Relaxed structures from a DFT study of one Mo atom on free-standing monolayer h-BN with a 21.8° tilt boundary of pentagons and heptagons, with N-N bonds

They can include metastable forms and reference structures, such as a clean host or a free molecule. Learned potentials proposed many of the starting structures, and made any amorphous part.

A slab (B48MoN48), relaxed in r2SCAN+rVV10:
97
Lattice="13.253 0 0 0 19.338 0 0 0 14" pbc="T T F"
Mo 13.167 0.171 4.981
N 11.671 1.373 5.38
N 0.757 1.999 5.52
B 12.631 2.358 5.784
N 11.985 18.235 6.019
B 10.414 1.25 6.055
B 1.787 2.778 6.205
N 9.683 0.006 6.272
B 3.689 1.091 6.437
N 3.227 2.445 6.38
B 10.561 18.187 6.362
B 1.477 18.893 6.351
N 2.855 19.248 6.499
N 5.09 0.714 6.649
N 9.887 2.459 6.63
N 12.205 3.447 6.568
B 12.854 17.301 6.66
B 8.269 19.335 6.69
N 7.597 1.339 6.833
B 6.154 1.668 6.82
B 4.22 3.419 6.842
N 1.365 4.057 6.789
N 1.022 17.605 6.766
B 8.484 2.525 6.946
B 10.808 3.553 6.889
N 10.015 16.956 6.919
B 3.776 18.2 6.865
N 5.143 18.631 6.881
N 5.646 3.056 6.96
B 13.209 4.367 6.984
N 7.663 17.991 6.977
B 8.58 16.831 7.139
B 6.223 17.69 7.099
N 3.766 4.751 7.22
N 12.354 16.082 7.21
B 1.947 16.612 7.214
N 3.348 16.899 7.2
N 7.994 3.833 7.349
B 6.577 4.112 7.333
B 2.333 5.012 7.274
B 10.925 15.874 7.275
N 5.745 16.308 7.428
N 10.358 4.761 7.503
N 8.096 15.502 7.534
B 4.34 15.926 7.524
B 8.93 4.911 7.649
N 12.748 5.578 7.6
B 4.718 5.776 7.634
B 0.036 15.077 7.639
N 1.455 15.345 7.626
N 6.121 5.453 7.665
N 10.446 14.592 7.726
B 6.68 15.228 7.654
B 11.333 5.812 7.783
N 1.867 6.259 7.841
B 9.015 14.407 7.806
N 3.847 14.611 7.896
B 0.449 6.572 7.979
N 4.269 7.106 8.023
B 11.389 13.52 8.042
N 12.805 13.79 8.039
N 6.197 13.879 7.973
B 2.416 14.344 7.972
N 8.465 6.196 8.085
B 7.047 6.49 8.069
B 4.795 13.546 8.097
N 10.88 7.106 8.233
B 2.848 7.238 8.226
B 7.114 12.802 8.221
N 8.533 13.099 8.182
B 5.18 8.228 8.325
B 9.448 7.214 8.406
N 6.581 7.84 8.397
N 13.223 7.873 8.442
N 4.314 12.2 8.391
N 10.922 12.187 8.353
B 0.488 12.756 8.384
N 1.917 13.06 8.37
B 11.805 8.239 8.454
N 4.651 9.631 8.548
B 5.211 11.044 8.474
N 6.619 11.439 8.473
B 9.49 12.059 8.478
N 11.26 9.635 8.645
B 11.828 11.039 8.564
B 2.894 12.04 8.615
N 13.245 11.41 8.669
N 2.384 8.433 8.81
B 0.985 8.792 8.831
B 7.573 8.798 8.767
B 3.221 9.61 8.832
B 9.813 9.628 8.838
B 7.596 10.462 8.789
N 8.969 8.452 8.863
N 8.991 10.809 8.886
B 0.999 10.444 8.959
N 2.406 10.784 9.019

A slab (B48MoN48, net moment 2 μB), relaxed in r2SCAN+rVV10:
97
Lattice="13.253 0 0 0 19.338 0 0 0 14" pbc="T T F"
Mo 1.346 14.836 4.876
N 2.92 0.014 6.994
N 9.547 0.013 6.994
B 3.784 1.122 7.117
B 10.41 1.121 7.122
B 3.784 18.247 7.132
B 10.41 18.245 7.128
N 5.156 0.729 7.167
N 11.783 0.729 7.173
N 5.156 18.638 7.176
N 11.783 18.638 7.178
B 1.526 0.017 7.259
B 8.153 0.014 7.255
N 3.292 2.411 7.345
N 0.957 1.377 7.409
N 7.584 1.376 7.408
B 6.174 1.698 7.397
B 12.8 1.698 7.401
N 9.918 2.41 7.352
N 3.291 16.96 7.378
N 9.918 16.957 7.365
B 6.174 17.671 7.41
B 12.8 17.672 7.417
N 0.957 17.995 7.429
N 7.583 17.991 7.415
B 1.866 2.538 7.498
B 8.492 2.536 7.501
B 1.866 16.839 7.527
B 8.492 16.831 7.513
N 5.679 3.074 7.592
N 12.306 3.074 7.596
B 4.267 3.42 7.623
B 10.893 3.419 7.628
B 10.891 15.949 7.648
N 5.679 16.296 7.615
N 12.305 16.297 7.622
B 4.268 15.951 7.655
N 1.396 3.871 7.782
N 8.023 3.87 7.785
B 6.611 4.147 7.841
B 13.237 4.147 7.842
N 1.396 15.502 7.824
N 8.022 15.498 7.802
N 3.786 4.735 7.95
B 6.611 15.222 7.862
B 13.232 15.223 7.875
N 10.412 4.734 7.954
B 2.35 4.937 8.021
B 8.976 4.936 8.024
B 8.975 14.432 8.042
N 3.786 14.637 7.987
N 10.412 14.634 7.975
N 6.142 5.487 8.134
N 12.769 5.488 8.135
B 2.352 14.431 8.059
B 4.737 5.798 8.196
B 11.363 5.798 8.199
B 4.737 13.57 8.223
B 11.361 13.571 8.222
N 6.142 13.881 8.156
N 12.768 13.883 8.17
N 1.871 6.244 8.376
N 8.497 6.244 8.379
B 0.45 6.542 8.423
B 7.076 6.541 8.424
B 7.076 12.826 8.44
N 1.87 13.127 8.413
N 8.497 13.124 8.395
N 4.273 7.136 8.5
N 10.899 7.135 8.503
N 4.272 12.233 8.522
N 10.899 12.232 8.519
B 0.449 12.827 8.454
B 2.845 7.266 8.666
B 9.471 7.266 8.669
N 6.592 7.892 8.724
N 13.219 7.893 8.723
B 5.182 8.277 8.69
B 11.809 8.277 8.691
B 5.182 11.089 8.7
B 11.808 11.089 8.702
N 6.592 11.474 8.734
N 13.218 11.475 8.742
B 2.846 12.101 8.691
B 9.471 12.101 8.681
N 4.633 9.683 8.83
N 11.259 9.683 8.831
N 2.361 8.506 9.11
N 8.987 8.506 9.111
B 0.962 8.852 9.05
B 7.588 8.852 9.051
B 3.192 9.682 9.058
B 9.818 9.682 9.058
B 0.962 10.512 9.06
B 7.588 10.512 9.055
N 2.361 10.858 9.124
N 8.986 10.858 9.118

A slab (B48MoN48, net moment 2 μB), relaxed in r2SCAN+rVV10:
97
Lattice="13.253 0 0 0 19.338 0 0 0 14" pbc="T T F"
N 11.743 1.351 5.254
B 12.642 2.407 5.59
N 11.877 18.148 5.601
N 0.75 1.953 5.673
B 1.618 18.858 5.654
B 10.418 1.279 5.815
N 2.982 19.201 5.787
N 9.671 0.026 6.006
B 12.817 17.175 6.021
N 1.021 17.55 6.018
B 10.487 18.155 5.999
B 3.728 1.081 6.095
Mo 13.079 0.221 6.177
B 1.806 2.785 6.173
N 12.18 3.594 6.198
B 3.849 18.139 6.21
N 3.236 2.423 6.284
N 9.882 2.507 6.346
B 8.268 0.012 6.438
N 5.113 0.706 6.385
B 1.954 16.55 6.521
N 3.366 16.834 6.51
N 9.982 16.916 6.545
N 5.178 18.607 6.459
N 7.606 1.352 6.625
B 6.163 1.665 6.635
B 10.792 3.635 6.574
N 12.343 15.972 6.613
B 8.487 2.55 6.721
N 1.367 4.093 6.659
B 13.2 4.435 6.745
B 6.238 17.672 6.742
N 7.669 17.991 6.7
N 5.648 3.043 6.85
B 4.22 3.397 6.766
B 10.912 15.823 6.821
B 8.565 16.816 6.834
N 1.458 15.296 6.994
B 4.337 15.891 6.99
N 5.742 16.286 7.016
B 0.038 15.002 7.064
N 7.997 3.845 7.168
B 6.578 4.108 7.208
N 3.761 4.728 7.162
B 2.332 5.023 7.181
N 8.084 15.496 7.24
N 10.349 4.806 7.261
B 6.669 15.218 7.32
N 12.742 5.621 7.407
B 2.412 14.317 7.442
N 3.841 14.59 7.406
N 10.439 14.573 7.356
B 8.927 4.934 7.462
B 9.009 14.404 7.503
N 6.118 5.445 7.563
B 4.713 5.763 7.551
B 11.325 5.85 7.573
N 12.806 13.755 7.573
N 1.864 6.272 7.739
B 4.786 13.543 7.719
B 11.386 13.505 7.665
N 6.189 13.876 7.656
B 0.444 6.592 7.84
N 8.462 6.207 7.937
B 7.044 6.494 7.939
N 4.265 7.104 7.918
N 1.914 13.059 7.927
N 8.527 13.11 7.92
B 0.489 12.745 7.973
B 7.108 12.812 7.957
N 10.873 7.131 8.055
B 2.845 7.251 8.118
N 4.309 12.209 8.058
N 10.917 12.196 8.065
B 9.443 7.234 8.242
N 6.578 7.851 8.249
B 5.177 8.236 8.174
B 5.207 11.059 8.223
N 6.614 11.456 8.244
B 9.487 12.074 8.227
N 13.219 7.895 8.298
B 11.8 8.262 8.276
N 4.647 9.649 8.348
B 11.824 11.054 8.295
B 2.887 12.057 8.261
N 11.255 9.659 8.435
N 13.244 11.426 8.356
B 7.57 8.819 8.597
B 3.217 9.643 8.63
B 9.809 9.653 8.641
B 7.592 10.487 8.586
N 2.382 8.463 8.67
N 8.966 8.476 8.695
B 0.981 8.822 8.668
B 0.996 10.479 8.708
N 2.4 10.828 8.746
N 8.988 10.836 8.673

A slab (B48MoN48, net moment 2 μB), relaxed in r2SCAN+rVV10:
97
Lattice="13.253 0 0 0 19.338 0 0 0 14" pbc="T T F"
N 9.547 0.001 5.342
N 2.925 0.001 5.366
N 11.786 0.716 5.509
B 3.787 1.107 5.504
B 10.409 1.108 5.474
B 3.787 18.232 5.497
B 10.41 18.231 5.471
N 5.16 18.624 5.549
N 11.786 18.622 5.506
B 1.531 0 5.624
B 8.155 0 5.624
N 5.16 0.715 5.553
N 3.295 2.394 5.741
N 9.921 2.395 5.724
N 3.295 16.944 5.729
N 9.921 16.944 5.719
N 0.961 1.361 5.782
N 7.588 1.36 5.791
B 6.177 1.682 5.788
B 12.804 1.683 5.774
B 6.177 17.656 5.781
B 12.804 17.655 5.765
N 0.96 17.978 5.778
N 7.588 17.978 5.786
B 1.87 2.521 5.888
B 8.495 2.52 5.886
B 1.87 16.817 5.878
B 8.496 16.818 5.878
N 5.683 3.056 5.991
N 12.309 3.057 5.977
B 4.27 3.402 6.025
B 10.896 3.403 6.012
B 4.27 15.935 6.01
B 10.896 15.936 6.004
N 5.683 16.281 5.978
N 12.309 16.282 5.969
N 1.399 3.852 6.181
N 8.027 3.852 6.181
B 6.614 4.129 6.241
B 13.241 4.13 6.235
B 6.614 15.208 6.227
B 13.24 15.208 6.223
N 1.399 15.485 6.165
N 8.026 15.485 6.168
N 10.416 4.715 6.348
N 3.789 14.62 6.336
N 10.416 14.622 6.335
N 3.789 4.716 6.353
B 2.353 4.918 6.423
B 8.979 4.918 6.421
B 2.353 14.418 6.406
B 8.98 14.419 6.407
N 6.146 5.469 6.534
N 12.772 5.469 6.531
N 6.146 13.868 6.519
N 12.772 13.869 6.517
B 4.74 5.78 6.596
B 11.366 5.78 6.592
B 4.74 13.557 6.58
B 11.366 13.558 6.58
N 1.874 6.226 6.775
N 8.501 6.226 6.774
B 0.453 6.524 6.817
B 7.079 6.524 6.819
B 0.453 12.813 6.804
B 7.079 12.813 6.805
N 1.874 13.111 6.758
N 8.501 13.111 6.76
N 4.276 7.119 6.893
N 10.903 7.118 6.891
N 4.276 12.218 6.88
N 10.903 12.219 6.88
B 2.848 12.088 7.045
B 9.475 12.088 7.045
B 2.848 7.25 7.058
B 9.475 7.25 7.057
N 6.595 7.877 7.11
N 13.222 7.877 7.108
B 5.186 8.262 7.074
B 11.812 8.262 7.072
B 5.186 11.076 7.067
B 11.812 11.076 7.066
N 6.595 11.461 7.1
N 13.222 11.462 7.099
N 4.637 9.669 7.203
N 11.263 9.67 7.201
B 0.965 8.84 7.427
B 7.592 8.84 7.428
B 3.196 9.67 7.43
B 9.822 9.67 7.429
B 0.965 10.5 7.422
B 7.592 10.5 7.423
N 2.363 8.494 7.49
N 8.991 8.494 7.489
N 2.363 10.846 7.483
N 8.991 10.846 7.483
Mo 11.896 0.387 8.658

A slab (B48MoN48, net moment 2 μB), relaxed in r2SCAN+rVV10:
97
Lattice="13.253 0 0 0 19.338 0 0 0 14" pbc="T T F"
N 2.927 0.01 5.345
N 9.549 0.01 5.355
N 5.161 0.724 5.54
N 11.786 0.724 5.522
B 3.79 1.117 5.485
B 10.412 1.116 5.485
B 3.789 18.241 5.482
B 10.411 18.241 5.479
N 5.161 18.633 5.539
N 11.786 18.634 5.515
B 1.534 0.015 5.604
B 8.156 0.01 5.624
N 3.297 2.405 5.718
N 9.922 2.403 5.726
N 3.297 16.951 5.712
N 9.922 16.953 5.719
N 0.962 1.373 5.76
N 7.588 1.37 5.784
B 6.178 1.692 5.776
B 12.803 1.693 5.76
B 6.178 17.665 5.774
B 12.799 17.664 5.759
N 0.962 17.986 5.76
N 7.588 17.987 5.782
B 1.872 2.533 5.865
B 8.497 2.53 5.879
B 1.874 16.821 5.86
B 8.496 16.827 5.875
N 5.684 3.067 5.973
N 12.31 3.067 5.965
B 4.272 3.414 6.003
B 10.897 3.413 6.003
B 4.272 15.943 6
B 10.896 15.943 5.996
N 5.684 16.29 5.971
N 12.309 16.288 5.956
N 1.401 3.865 6.155
N 8.027 3.863 6.165
B 6.615 4.14 6.222
B 13.242 4.14 6.215
B 6.615 15.217 6.221
B 13.241 15.215 6.21
N 1.401 15.492 6.15
N 8.027 15.494 6.163
N 3.79 4.728 6.329
N 10.417 4.727 6.331
N 3.79 14.629 6.328
N 10.416 14.629 6.327
B 2.354 4.931 6.399
B 8.981 4.93 6.404
B 2.355 14.426 6.397
B 8.98 14.427 6.401
N 6.146 5.481 6.514
N 12.773 5.48 6.51
N 6.146 13.877 6.514
N 12.773 13.876 6.507
B 4.741 5.792 6.575
B 11.368 5.791 6.574
B 4.741 13.566 6.575
B 11.367 13.565 6.571
N 1.875 6.238 6.752
N 8.502 6.237 6.755
B 0.454 6.535 6.797
B 7.08 6.535 6.8
B 0.454 12.822 6.797
B 7.08 12.822 6.801
N 1.875 13.12 6.753
N 8.502 13.12 6.755
N 4.277 7.13 6.874
N 10.904 7.13 6.874
N 4.277 12.228 6.876
N 10.904 12.228 6.873
B 2.849 7.261 7.039
B 9.476 7.261 7.041
B 2.849 12.097 7.041
B 9.476 12.097 7.041
N 6.597 7.887 7.095
N 13.223 7.887 7.092
B 5.187 8.272 7.06
B 11.813 8.272 7.058
B 5.187 11.085 7.061
B 11.813 11.085 7.058
N 6.596 11.47 7.096
N 13.223 11.471 7.093
N 4.638 9.679 7.194
N 11.264 9.679 7.192
B 0.966 8.849 7.416
B 7.593 8.849 7.417
B 3.197 9.679 7.421
B 9.823 9.679 7.421
B 0.966 10.508 7.416
B 7.593 10.508 7.418
N 2.365 8.503 7.477
N 8.992 8.503 7.478
N 2.365 10.855 7.478
N 8.992 10.855 7.478
Mo 0.573 18.544 8.655

A slab (B48MoN48), relaxed in r2SCAN+rVV10:
97
Lattice="13.253 0 0 0 19.338 0 0 0 14" pbc="T T F"
N 9.55 0.005 5.339
N 2.928 0.004 5.361
N 5.163 0.719 5.545
N 11.789 0.721 5.505
B 3.791 1.111 5.495
B 10.413 1.112 5.47
B 3.791 18.236 5.495
B 10.412 18.235 5.47
N 5.163 18.628 5.545
N 11.789 18.628 5.506
B 1.534 0.005 5.62
B 8.158 0.005 5.62
N 3.298 2.399 5.73
N 9.924 2.399 5.718
N 3.298 16.948 5.731
N 9.924 16.948 5.717
N 0.963 1.365 5.777
N 7.591 1.365 5.783
B 6.18 1.686 5.779
B 12.807 1.687 5.765
B 6.181 17.661 5.78
B 12.808 17.66 5.768
N 0.964 17.982 5.775
N 7.591 17.982 5.784
B 1.873 2.525 5.879
B 8.499 2.524 5.878
B 1.873 16.821 5.879
B 8.498 16.823 5.879
N 5.686 3.061 5.979
N 12.312 3.06 5.97
B 4.273 3.407 6.012
B 10.899 3.406 6.005
B 4.274 15.94 6.014
B 10.899 15.94 6.004
N 5.686 16.286 5.981
N 12.312 16.285 5.969
N 1.403 3.857 6.168
N 8.03 3.857 6.169
B 6.617 4.134 6.228
B 13.244 4.134 6.225
B 6.617 15.213 6.231
B 13.244 15.213 6.226
N 1.403 15.49 6.17
N 8.03 15.49 6.172
N 3.792 4.722 6.338
N 10.419 4.72 6.337
N 3.792 14.626 6.342
N 10.419 14.627 6.338
B 2.356 4.924 6.409
B 8.983 4.923 6.409
B 2.356 14.424 6.412
B 8.983 14.424 6.411
N 6.149 5.475 6.52
N 12.775 5.474 6.519
N 6.149 13.873 6.524
N 12.775 13.873 6.521
B 4.743 5.786 6.582
B 11.369 5.785 6.581
B 4.743 13.562 6.586
B 11.37 13.562 6.583
N 1.877 6.231 6.761
N 8.504 6.231 6.761
B 0.456 6.529 6.805
B 7.083 6.529 6.806
B 0.456 12.818 6.808
B 7.083 12.818 6.81
N 1.877 13.116 6.765
N 8.504 13.117 6.765
N 4.279 7.124 6.881
N 10.906 7.123 6.88
N 4.279 12.223 6.885
N 10.906 12.224 6.883
B 2.851 7.255 7.046
B 9.478 7.255 7.046
B 2.851 12.092 7.049
B 9.478 12.093 7.049
N 6.599 7.882 7.099
N 13.225 7.881 7.099
B 5.189 8.267 7.066
B 11.815 8.266 7.065
B 5.189 11.08 7.068
B 11.815 11.081 7.066
N 6.599 11.466 7.102
N 13.225 11.466 7.101
N 4.64 9.674 7.2
N 11.266 9.674 7.198
B 0.968 8.844 7.421
B 7.595 8.844 7.421
B 3.199 9.673 7.426
B 9.825 9.673 7.425
B 0.968 10.503 7.422
B 7.595 10.503 7.422
N 2.367 8.498 7.482
N 8.994 8.498 7.481
N 2.367 10.849 7.484
N 8.994 10.849 7.483
Mo 11.893 18.921 8.661

A slab (B48MoN48, net moment 2 μB), relaxed in r2SCAN+rVV10:
97
Lattice="13.253 0 0 0 19.338 0 0 0 14" pbc="T T F"
Mo 12.413 0.016 4.826
N 11.803 1.288 6.198
N 11.802 18.064 6.181
N 9.642 0.005 6.661
B 10.458 1.212 6.712
B 10.457 18.134 6.696
N 2.917 0.003 6.912
B 1.486 0.002 7.03
B 12.779 1.889 7.042
B 12.779 17.454 7.019
B 8.257 0.002 7.138
N 5.171 0.715 7.139
B 3.79 1.106 7.079
N 0.922 17.938 7.144
B 3.791 18.234 7.057
N 5.171 18.625 7.125
N 0.922 1.403 7.164
N 3.301 2.394 7.333
N 3.302 16.942 7.293
N 7.636 1.335 7.392
B 6.212 1.657 7.406
N 9.954 2.35 7.421
B 1.866 2.528 7.443
B 1.867 16.81 7.411
N 9.953 16.988 7.392
B 6.212 17.681 7.385
N 7.636 18.005 7.377
B 8.535 2.482 7.601
B 4.289 15.953 7.632
N 5.708 16.307 7.619
B 8.535 16.856 7.574
N 5.708 3.029 7.655
N 12.321 3.097 7.716
B 4.289 3.383 7.671
B 10.903 15.956 7.738
N 12.321 16.241 7.683
B 10.903 3.381 7.773
N 1.415 3.848 7.843
N 1.415 15.49 7.809
B 6.639 15.244 7.927
N 8.052 15.532 7.926
N 8.053 3.803 7.963
B 0.008 4.132 8.007
B 6.639 4.091 7.966
N 3.81 4.697 8.026
N 3.81 14.64 7.99
B 0.008 15.205 7.972
B 2.374 4.903 8.114
B 2.373 14.434 8.078
N 10.426 14.662 8.149
N 10.426 4.674 8.187
B 8.993 4.877 8.232
N 6.168 13.897 8.214
B 8.993 14.459 8.193
N 6.168 5.438 8.253
B 4.762 5.759 8.286
B 4.762 13.577 8.25
N 12.791 13.885 8.329
N 12.791 5.452 8.363
B 11.381 5.746 8.423
B 11.381 13.591 8.388
N 1.897 6.208 8.502
B 7.095 6.499 8.549
N 4.298 12.233 8.542
B 7.096 12.837 8.512
N 1.897 13.13 8.468
N 8.515 13.14 8.515
N 8.515 6.195 8.555
B 0.475 6.513 8.59
N 4.298 7.105 8.571
B 0.475 12.825 8.559
N 10.919 7.096 8.687
B 2.872 7.24 8.749
B 5.206 8.254 8.742
B 5.205 11.085 8.724
B 2.872 12.099 8.72
N 10.92 12.241 8.657
B 9.487 7.231 8.814
N 6.612 7.864 8.793
B 11.829 8.252 8.834
B 11.829 11.088 8.817
N 6.612 11.474 8.768
N 13.242 11.469 8.837
B 9.488 12.107 8.782
N 13.242 7.871 8.859
N 4.661 9.67 8.853
N 11.281 9.67 8.934
B 0.993 8.841 9.127
B 7.603 8.84 9.088
B 3.222 9.671 9.083
B 9.834 9.671 9.122
B 0.993 10.501 9.115
B 7.602 10.502 9.075
N 2.392 10.848 9.142
N 2.392 8.495 9.16
N 8.999 8.496 9.174
N 8.999 10.846 9.153

A slab (B48MoN48, net moment 2 μB), relaxed in r2SCAN+rVV10:
97
Lattice="13.253 0 0 0 19.338 0 0 0 14" pbc="T T F"
N 2.379 8.496 4.842
N 8.985 8.499 4.83
N 8.985 10.848 4.837
N 2.378 10.85 4.849
B 0.98 8.843 4.873
B 7.589 8.842 4.913
B 3.209 9.673 4.913
B 9.82 9.673 4.875
B 0.979 10.503 4.877
B 7.589 10.504 4.917
N 13.229 7.874 5.144
N 4.648 9.673 5.143
N 11.268 9.673 5.063
B 9.474 7.235 5.194
N 6.598 7.867 5.212
B 11.816 8.255 5.169
B 11.816 11.091 5.176
N 6.598 11.478 5.22
N 13.229 11.471 5.154
B 9.474 12.11 5.206
N 10.906 7.1 5.319
B 2.859 7.243 5.256
B 5.192 8.257 5.26
B 5.192 11.088 5.267
B 2.859 12.102 5.268
N 10.906 12.245 5.332
B 0.462 6.516 5.415
N 4.285 7.108 5.434
N 4.285 12.236 5.446
B 0.462 12.828 5.43
N 1.883 6.211 5.504
N 8.501 6.199 5.455
B 7.082 6.503 5.46
B 7.082 12.841 5.473
N 1.883 13.133 5.52
N 8.501 13.145 5.47
N 12.778 5.455 5.643
B 11.368 5.75 5.584
B 11.367 13.594 5.6
B 4.749 5.763 5.721
B 4.749 13.581 5.736
N 12.778 13.888 5.661
N 10.413 4.678 5.82
B 8.979 4.881 5.777
N 6.154 5.443 5.756
N 6.154 13.901 5.77
B 8.979 14.463 5.793
N 10.413 14.665 5.838
B 2.36 4.907 5.893
B 2.36 14.437 5.909
N 8.039 3.808 6.045
B 6.625 4.096 6.043
B 13.248 4.136 5.999
N 3.797 4.701 5.98
N 3.797 14.643 5.997
B 13.247 15.208 6.016
B 6.625 15.248 6.057
N 8.039 15.536 6.059
B 10.889 3.384 6.233
N 1.402 3.851 6.162
N 1.401 15.492 6.179
B 10.889 15.96 6.249
N 12.308 3.1 6.288
B 4.275 3.388 6.338
N 12.307 16.244 6.305
B 8.521 2.486 6.403
N 5.694 3.034 6.354
B 4.275 15.957 6.352
N 5.694 16.311 6.366
B 8.521 16.859 6.415
N 7.623 1.338 6.609
B 6.198 1.661 6.598
N 9.94 2.353 6.583
B 1.853 2.532 6.563
B 1.853 16.813 6.575
N 9.94 16.991 6.596
B 6.198 17.685 6.605
N 7.623 18.008 6.615
N 3.288 2.399 6.677
N 3.288 16.946 6.689
N 0.909 1.406 6.838
N 0.908 17.94 6.845
B 8.244 0.004 6.858
N 5.157 0.719 6.864
B 3.777 1.11 6.926
B 3.777 18.237 6.931
N 5.157 18.628 6.867
B 1.472 0.004 6.966
B 12.765 1.891 6.96
B 12.765 17.455 6.971
N 2.903 0.005 7.084
N 9.628 0.005 7.335
B 10.444 1.213 7.289
B 10.444 18.135 7.296
N 11.789 1.287 7.803
N 11.789 18.063 7.811
Mo 12.4 0.01 9.17

A slab (B48MoN48), relaxed in r2SCAN+rVV10:
97
Lattice="13.253 0 0 0 19.338 0 0 0 14" pbc="T T F"
N 11.791 1.204 5.34
B 12.653 2.354 5.33
N 0.771 1.935 5.535
N 12.173 3.638 5.743
B 10.444 1.249 5.852
B 1.806 2.805 6.019
N 9.858 2.545 6.055
B 10.777 3.691 6.158
N 2.864 19.219 6.213
N 9.716 0.061 6.299
B 3.674 1.072 6.281
N 3.207 2.428 6.28
N 1.366 4.166 6.307
B 13.19 4.508 6.303
N 1.021 17.55 6.306
B 3.795 18.134 6.345
B 1.476 18.906 6.313
N 5.083 0.697 6.433
B 8.267 0.025 6.502
N 7.593 1.37 6.508
B 8.47 2.582 6.477
B 1.961 16.489 6.467
N 3.369 16.785 6.457
N 5.15 18.593 6.472
B 6.144 1.668 6.553
B 4.21 3.421 6.634
B 12.869 17.322 6.595
B 10.571 18.272 6.609
N 5.633 3.056 6.71
N 12.345 16.006 6.737
B 6.225 17.657 6.718
N 7.66 17.996 6.738
N 10.337 4.875 6.828
N 1.463 15.192 6.8
N 10.008 16.965 6.816
N 11.998 18.428 6.8
Mo 13.027 0.762 6.851
N 7.986 3.889 6.875
N 3.753 4.77 6.931
B 2.326 5.08 6.875
B 0.04 14.95 6.945
B 4.347 15.831 6.866
N 5.746 16.25 6.935
B 8.569 16.825 6.911
B 6.569 4.133 6.991
N 12.731 5.694 6.969
B 10.924 15.841 6.963
B 8.923 4.979 7.118
B 11.313 5.908 7.171
B 2.42 14.223 7.236
N 3.849 14.511 7.225
B 6.672 15.184 7.245
N 8.086 15.476 7.212
B 4.707 5.788 7.344
N 10.439 14.542 7.331
N 6.111 5.464 7.353
N 1.852 6.315 7.44
N 12.803 13.68 7.388
B 0.431 6.626 7.508
B 9.009 14.378 7.468
B 4.791 13.486 7.589
B 11.386 13.457 7.558
N 6.193 13.834 7.564
N 8.464 6.226 7.661
B 7.043 6.502 7.73
N 4.258 7.111 7.74
N 1.917 12.975 7.74
N 10.866 7.146 7.756
B 0.49 12.676 7.791
B 2.834 7.254 7.917
B 7.108 12.777 7.893
N 8.527 13.077 7.864
B 9.444 7.236 8.001
B 5.174 8.224 8.048
B 11.793 8.255 8.05
N 4.31 12.158 7.951
N 10.913 12.155 7.963
N 6.578 7.839 8.108
N 13.21 7.888 8.063
B 5.209 11.023 8.146
B 2.886 11.999 8.138
B 11.821 11.014 8.164
N 6.616 11.421 8.19
N 13.242 11.373 8.213
B 9.487 12.04 8.161
N 4.641 9.619 8.266
N 11.248 9.629 8.29
N 2.368 8.425 8.545
B 0.968 8.784 8.525
B 7.574 8.787 8.495
B 3.209 9.606 8.545
B 9.809 9.62 8.533
B 7.595 10.454 8.535
N 8.974 8.438 8.559
B 0.988 10.438 8.604
N 8.993 10.803 8.621
N 2.393 10.789 8.67

A slab (B48MoN48, net moment 4 μB), relaxed in r2SCAN+rVV10:
97
Lattice="13.253 0 0 0 19.338 0 0 0 14" pbc="T T F"
N 2.352 8.489 4.643
N 8.978 8.489 4.645
N 2.352 10.841 4.649
B 0.953 8.835 4.706
B 7.579 8.835 4.708
B 3.184 9.665 4.704
B 9.81 9.665 4.705
B 0.953 10.495 4.71
B 7.579 10.495 4.711
N 8.978 10.841 4.65
N 4.624 9.665 4.933
N 11.25 9.665 4.933
N 6.583 7.873 5.031
N 13.21 7.874 5.028
N 6.583 11.455 5.038
N 13.21 11.455 5.036
B 2.836 7.247 5.082
B 9.462 7.247 5.084
B 5.173 8.259 5.066
B 11.8 8.258 5.065
B 5.173 11.07 5.072
B 11.8 11.07 5.07
B 2.836 12.081 5.093
B 9.462 12.082 5.093
N 4.264 7.116 5.249
N 10.89 7.116 5.249
B 0.441 6.522 5.323
B 7.067 6.522 5.327
N 4.264 12.212 5.26
N 10.89 12.212 5.258
B 0.441 12.806 5.336
B 7.067 12.806 5.337
N 1.862 6.224 5.367
N 8.488 6.224 5.371
N 1.862 13.103 5.383
N 8.488 13.104 5.382
B 11.354 5.778 5.55
N 6.133 5.467 5.614
N 12.76 5.468 5.61
B 4.728 5.778 5.551
B 4.728 13.549 5.565
B 11.354 13.549 5.561
N 6.133 13.86 5.627
N 12.76 13.86 5.624
B 2.341 4.917 5.72
B 8.967 4.917 5.725
B 2.341 14.409 5.738
B 8.967 14.411 5.737
N 3.777 4.714 5.793
N 10.403 4.714 5.794
N 3.777 14.612 5.811
N 10.403 14.613 5.806
B 6.602 4.127 5.908
B 13.228 4.127 5.901
B 6.602 15.2 5.921
B 13.229 15.2 5.916
N 1.387 3.851 5.956
N 8.014 3.85 5.967
N 1.388 15.475 5.976
N 8.014 15.477 5.977
N 12.296 3.054 6.147
B 4.259 3.4 6.12
B 10.883 3.4 6.12
B 4.258 15.927 6.139
B 10.884 15.928 6.131
B 1.859 2.519 6.242
N 5.671 3.053 6.156
N 5.671 16.274 6.17
N 12.296 16.273 6.162
N 0.948 1.358 6.335
B 12.789 1.681 6.346
B 8.483 2.517 6.255
B 1.858 16.808 6.262
B 8.484 16.811 6.262
N 0.948 17.968 6.347
N 7.575 1.357 6.352
B 6.165 1.678 6.357
N 3.283 2.39 6.395
N 9.909 2.39 6.403
N 3.283 16.936 6.418
N 9.909 16.938 6.41
B 6.165 17.65 6.365
B 12.791 17.648 6.357
N 7.575 17.972 6.356
B 1.513 19.329 6.522
B 8.143 19.333 6.512
N 5.147 0.709 6.586
N 11.774 0.71 6.585
B 3.775 1.102 6.632
B 10.4 1.103 6.639
B 3.775 18.225 6.644
B 10.401 18.227 6.641
N 5.147 18.619 6.593
N 11.774 18.619 6.586
N 2.912 19.333 6.768
N 9.539 19.334 6.774
Mo 0.71 0.602 9.357
